Relaxed structures from a DFT study of these cases:
- an inhibitor layer of aniline (bound by aniline → C6H6N* + ½ H2) on bare Mo(110)
- a full inhibitor layer of aniline (bound by aniline → C6H6N* + ½ H2) on bare Mo(110)

They can include metastable forms and reference structures, such as a clean host or a free molecule. Learned potentials proposed many of the starting structures, and made any amorphous part.

A slab (C36H36Mo88N6), relaxed in r2SCAN+rVV10 with the first 44 atoms held:
166
Lattice="12.9631 0 0 -6.1003 11.8623 0 0 0 25" pbc="T T F"
Mo 6.482 0 6
Mo 9.15 0.539 6
Mo 11.819 1.078 6
Mo 1.525 1.618 6
Mo 4.194 2.157 6
Mo 6.863 2.696 6
Mo 9.532 3.235 6
Mo -0.762 3.774 6
Mo 1.906 4.314 6
Mo 4.575 4.853 6
Mo 7.244 5.392 6
Mo -3.05 5.931 6
Mo -0.381 6.47 6
Mo 2.288 7.01 6
Mo 4.957 7.549 6
Mo 7.625 8.088 6
Mo -2.669 8.627 6
Mo 0 9.166 6
Mo 2.669 9.706 6
Mo 5.338 10.245 6
Mo -4.957 10.784 6
Mo -2.288 11.323 6
Mo 0 0 8.223
Mo 2.669 0.539 8.223
Mo 5.338 1.078 8.223
Mo 8.007 1.618 8.223
Mo 10.676 2.157 8.223
Mo 0.381 2.696 8.223
Mo 3.05 3.235 8.223
Mo 5.719 3.774 8.223
Mo 8.388 4.314 8.223
Mo -1.906 4.853 8.223
Mo 0.763 5.392 8.223
Mo 3.431 5.931 8.223
Mo 6.1 6.47 8.223
Mo 8.769 7.01 8.223
Mo -1.525 7.549 8.223
Mo 1.144 8.088 8.223
Mo 3.813 8.627 8.223
Mo 6.482 9.166 8.223
Mo -3.813 9.706 8.223
Mo -1.144 10.245 8.223
Mo 1.525 10.784 8.223
Mo 4.194 11.323 8.223
Mo 11.823 1.056 10.438
Mo 1.525 1.593 10.376
Mo 6.861 2.683 10.44
Mo 9.549 3.222 10.41
Mo -0.787 3.806 10.445
Mo 4.58 4.88 10.408
Mo 0.02 9.141 10.416
Mo -4.944 10.773 10.435
Mo 9.167 0.524 10.494
Mo 4.201 2.157 10.475
Mo 1.922 4.325 10.455
Mo 7.234 5.411 10.462
Mo 9.891 5.942 10.46
Mo -0.39 6.446 10.456
Mo 2.286 7.009 10.483
Mo 4.942 7.565 10.464
Mo 7.646 8.093 10.496
Mo -2.673 8.607 10.455
Mo 2.679 9.73 10.462
Mo 5.356 10.242 10.489
Mo -2.304 11.339 10.484
Mo 0.359 11.857 10.475
Mo 0.489 2.667 12.506
Mo 3.037 3.293 12.52
Mo 1.151 8.154 12.508
Mo 2.701 0.545 12.623
Mo 7.915 1.702 12.577
Mo 5.659 3.851 12.632
Mo 8.482 4.253 12.595
Mo -1.872 4.852 12.625
Mo 6.11 6.451 12.591
Mo -1.559 7.557 12.643
Mo -1.04 10.221 12.557
Mo -6.088 11.845 12.632
Mo 10.775 2.158 12.688
Mo 3.364 5.987 12.669
Mo 3.883 8.6 12.678
Mo 6.443 9.242 12.666
Mo -3.814 9.662 12.723
Mo 1.538 10.767 12.679
Mo 4.099 11.424 12.706
Mo 5.309 1.182 12.818
Mo 0.744 5.384 12.779
Mo 8.721 7.026 12.76
N 3.934 0.32 14.387
N -0.654 4.633 14.365
N 7.33 6.29 14.357
C -0.6 3.212 14.536
N 2.059 6.028 14.491
N 5.156 9.072 14.458
N 2.588 11.269 14.497
H 8.645 0.409 14.623
C 7.155 4.886 14.563
C -2.155 10.758 14.566
C 0.756 1.135 14.684
C 0.692 2.584 14.653
C 8.145 2.637 14.709
H 1.789 6.993 14.674
C -0.8 8.689 14.739
C -0.855 10.143 14.733
H 5.089 10.057 14.714
C 12.538 0.353 14.84
C 6.821 2.018 14.751
C 5.674 2.899 14.831
C 8.319 4.083 14.779
C 5.853 4.323 14.808
C 11.253 1.034 14.857
C 11.184 2.466 14.861
C -1.98 7.898 14.881
C -3.274 8.566 14.875
C -3.361 10.005 14.874
H 1.678 0.715 15.069
H 1.481 3.14 15.128
H 0.14 8.268 15.088
H 8.907 2.076 15.229
H 3.495 3.954 15.197
H 5.094 4.974 15.205
H -0.73 5.148 15.241
H 7.089 6.853 15.172
H 2.563 8.69 15.238
H -0.069 10.703 15.232
H 3.734 0.83 15.25
H 6.754 1.091 15.315
H 4.79 2.521 15.328
H 9.148 4.53 15.317
H -4.09 8.032 15.349
H 10.473 0.513 15.393
H 10.402 2.994 15.383
H -1.912 6.931 15.369
H -4.185 10.504 15.37
H 6.515 11.291 15.395
H 4.018 6.873 15.461
C 2.039 5.39 15.745
C 5.494 8.392 15.661
C 2.512 10.743 15.801
C 2.874 4.306 16.013
C 4.818 7.25 16.084
C 2.48 9.375 16.077
H 7.098 9.735 16.159
C 6.53 8.871 16.476
H 0.524 6.668 16.593
H 8.567 0.832 16.73
C 1.184 5.822 16.769
C 2.454 11.624 16.899
C 2.879 3.679 17.252
C 5.155 6.615 17.273
H 3.548 2.844 17.428
C 2.413 8.91 17.383
H 4.6 5.734 17.576
H 2.432 7.844 17.566
C 6.867 8.241 17.666
C 1.184 5.196 18.008
C 6.179 7.104 18.074
C 2.373 11.155 18.201
C 2.034 4.123 18.263
H 7.679 8.637 18.264
C 2.353 9.79 18.455
H 0.515 5.553 18.782
H 8.431 0.004 19.018
H 6.436 6.607 19.001
H 2.036 3.642 19.232
H 2.303 9.415 19.47

A slab (C18H18Mo88N3), relaxed in r2SCAN+rVV10 with the first 44 atoms held:
127
Lattice="12.9631 0 0 -6.1003 11.8623 0 0 0 25" pbc="T T F"
Mo 6.482 0 6
Mo 9.15 0.539 6
Mo 11.819 1.078 6
Mo 1.525 1.618 6
Mo 4.194 2.157 6
Mo 6.863 2.696 6
Mo 9.532 3.235 6
Mo -0.762 3.774 6
Mo 1.906 4.314 6
Mo 4.575 4.853 6
Mo 7.244 5.392 6
Mo -3.05 5.931 6
Mo -0.381 6.47 6
Mo 2.288 7.01 6
Mo 4.957 7.549 6
Mo 7.625 8.088 6
Mo -2.669 8.627 6
Mo 0 9.166 6
Mo 2.669 9.706 6
Mo 5.338 10.245 6
Mo -4.957 10.784 6
Mo -2.288 11.323 6
Mo 0 0 8.223
Mo 2.669 0.539 8.223
Mo 5.338 1.078 8.223
Mo 8.007 1.618 8.223
Mo 10.676 2.157 8.223
Mo 0.381 2.696 8.223
Mo 3.05 3.235 8.223
Mo 5.719 3.774 8.223
Mo 8.388 4.314 8.223
Mo -1.906 4.853 8.223
Mo 0.763 5.392 8.223
Mo 3.431 5.931 8.223
Mo 6.1 6.47 8.223
Mo 8.769 7.01 8.223
Mo -1.525 7.549 8.223
Mo 1.144 8.088 8.223
Mo 3.813 8.627 8.223
Mo 6.482 9.166 8.223
Mo -3.813 9.706 8.223
Mo -1.144 10.245 8.223
Mo 1.525 10.784 8.223
Mo 4.194 11.323 8.223
Mo 11.82 1.054 10.44
Mo 1.539 1.567 10.403
Mo 6.877 2.701 10.433
Mo 4.576 4.863 10.427
Mo 9.889 5.952 10.434
Mo 4.942 7.542 10.39
Mo -0.004 9.188 10.442
Mo -4.946 10.757 10.441
Mo 6.482 0.045 10.466
Mo 9.172 0.541 10.52
Mo 4.194 2.168 10.468
Mo 9.549 3.23 10.454
Mo -0.778 3.798 10.451
Mo 1.915 4.308 10.471
Mo 7.224 5.403 10.46
Mo -0.361 6.471 10.496
Mo 2.281 7.003 10.451
Mo 7.608 8.081 10.466
Mo -2.675 8.609 10.469
Mo 2.639 9.729 10.472
Mo 5.329 10.242 10.472
Mo -2.263 11.324 10.471
Mo 0.491 2.663 12.497
Mo 2.679 0.536 12.573
Mo 3.015 3.278 12.577
Mo 5.64 3.788 12.621
Mo 8.469 4.306 12.573
Mo -1.839 4.855 12.64
Mo 3.414 5.956 12.623
Mo 6.153 6.493 12.612
Mo -1.584 7.567 12.572
Mo 3.915 8.582 12.591
Mo 6.524 9.162 12.601
Mo -3.854 9.649 12.579
Mo -1.127 10.262 12.571
Mo 1.52 10.778 12.616
Mo 5.342 1.077 12.684
Mo 8.009 1.712 12.731
Mo 10.785 2.119 12.72
Mo 8.77 6.944 12.689
Mo 1.132 8.113 12.716
Mo 6.859 11.803 12.674
Mo 0.726 5.481 12.798
Mo 4.135 11.347 12.756
N 7.397 5.831 14.303
N -0.624 4.566 14.399
N 2.685 10.613 14.397
C -0.518 3.14 14.548
C 7.095 4.419 14.49
C 0.969 1.128 14.595
C 0.834 2.593 14.634
C 2.653 9.192 14.598
C 8.174 3.454 14.706
C 3.952 7.081 14.744
C 11.479 0.869 14.831
C 6.526 1.604 14.801
C 5.457 2.587 14.797
C 5.748 3.994 14.8
C 3.933 8.538 14.761
C 12.805 0.28 14.869
H 1.954 0.739 14.897
C 7.892 2.053 14.934
C 11.292 2.308 14.859
C 2.74 6.314 14.86
C 1.462 7.027 14.877
C 1.435 8.471 14.89
H 1.597 3.185 15.141
H 9.103 3.854 15.098
H 4.866 6.634 15.122
H 6.295 0.621 15.204
H 4.494 2.286 15.198
H 5.047 4.684 15.246
H 7.628 6.308 15.176
H 2.44 11.154 15.225
H 10.689 0.269 15.278
H -0.866 5.054 15.26
H 0.585 8.999 15.305
H 4.724 9.081 15.268
H 2.789 5.374 15.401
H 0.638 6.536 15.379
H 6.856 11.2 15.382
H 8.581 1.48 15.544
H 10.487 2.726 15.452
